Relaxed crystal structures

Al8SiO14 (Cm), relaxed in r2SCAN:
{"group": "Cm", "cell": {"a": 11.772, "b": 2.887, "c": 13.538, "beta": 106.78}, "sites": [["Al", "2a", 0, 0, 0], ["Al", "2a", 0.0669, 0, 0.3747], ["Al", "2a", 0.912, 0, 0.6409], ["Al", "2a", 0.6562, 0, 0.2129], ["Al", "2a", 0.3245, 0, 0.7986], ["Al", "2a", 0.3462, 0, 0.4199], ["Al", "2a", 0.6336, 0, 0.5928], ["Si", "2a", 0.388, 0, 0.1643], ["Al", "2a", 0.6019, 0, 0.841], ["O", "2a", 0.9154, 0, 0.3905], ["O", "2a", 0.0576, 0, 0.6086], ["O", "2a", 0.8193, 0, 0.1801], ["O", "2a", 0.1758, 0, 0.8217], ["O", "2a", 0.1113, 0, 0.1338], ["O", "2a", 0.8801, 0, 0.8788], ["O", "2a", 0.6207, 0, 0.4576], ["O", "2a", 0.3532, 0, 0.5489], ["O", "2a", 0.2049, 0, 0.3209], ["O", "2a", 0.7729, 0, 0.6872], ["O", "2a", 0.5114, 0, 0.2637], ["O", "2a", 0.4622, 0, 0.7392], ["O", "2a", 0.4154, 0, 0.0574], ["O", "2a", 0.5739, 0, 0.9598]]}
